Relaxed structures from a DFT study of a free-standing 3.03 nm thick (110) film of Al3Sc (Pm-3m); 21 atomic layers, both faces Al-terminated

They can include metastable forms, forms that only their symmetry keeps from distorting, and reference structures, such as a clean host or a free molecule. Many lattices were held, and may come from another functional.

A film (32 Al and 10 Sc atoms), relaxed in PBEsol:
42
Lattice="4.0866 0 0 0 5.7793 0 0 0 43.9" pbc="T T F"
Al 2.043 1.403 7.584
Al 2.043 4.377 7.584
Al 0 0 8.757
Sc 0 2.89 8.998
Al 2.043 1.426 10.389
Al 2.043 4.354 10.389
Sc 0 0 11.846
Al 0 2.89 11.833
Al 2.043 1.439 13.297
Al 2.043 4.34 13.297
Al 0 0 14.742
Sc 0 2.89 14.727
Al 2.043 1.441 16.178
Al 2.043 4.338 16.178
Sc 0 0 17.627
Al 0 2.89 17.617
Al 2.043 1.444 19.065
Al 2.043 4.335 19.065
Al 0 0 20.509
Sc 0 2.89 20.506
Al 2.043 1.445 21.95
Al 2.043 4.335 21.95
Sc 0 0 23.394
Al 0 2.89 23.391
Al 2.043 1.445 24.835
Al 2.043 4.334 24.835
Al 0 0 26.283
Sc 0 2.89 26.273
Al 2.043 1.448 27.722
Al 2.043 4.331 27.722
Sc 0 0 29.173
Al 0 2.89 29.158
Al 2.043 1.45 30.603
Al 2.043 4.329 30.603
Al 0 0 32.067
Sc 0 2.89 32.054
Al 2.043 1.464 33.511
Al 2.043 4.315 33.511
Sc 0 0 34.902
Al 0 2.89 35.143
Al 2.043 1.487 36.316
Al 2.043 4.292 36.316

A film (32 Al and 10 Sc atoms), relaxed in r2SCAN:
42
Lattice="4.0866 0 0 0 5.7793 0 0 0 43.9" pbc="T T F"
Al 2.043 1.389 7.584
Al 2.043 4.39 7.584
Al 0 0 8.751
Sc 0 2.89 8.992
Al 2.043 1.427 10.387
Al 2.043 4.353 10.387
Sc 0 0 11.848
Al 0 2.89 11.834
Al 2.043 1.439 13.297
Al 2.043 4.341 13.297
Al 0 0 14.741
Sc 0 2.89 14.728
Al 2.043 1.44 16.177
Al 2.043 4.34 16.177
Sc 0 0 17.629
Al 0 2.89 17.618
Al 2.043 1.443 19.068
Al 2.043 4.336 19.068
Al 0 0 20.511
Sc 0 2.89 20.504
Al 2.043 1.445 21.95
Al 2.043 4.335 21.95
Sc 0 0 23.396
Al 0 2.89 23.389
Al 2.043 1.446 24.832
Al 2.043 4.333 24.832
Al 0 0 26.282
Sc 0 2.89 26.271
Al 2.043 1.45 27.723
Al 2.043 4.329 27.723
Sc 0 0 29.172
Al 0 2.89 29.159
Al 2.043 1.451 30.603
Al 2.043 4.328 30.603
Al 0 0 32.066
Sc 0 2.89 32.052
Al 2.043 1.463 33.513
Al 2.043 4.316 33.513
Sc 0 0 34.908
Al 0 2.89 35.149
Al 2.043 1.5 36.316
Al 2.043 4.279 36.316
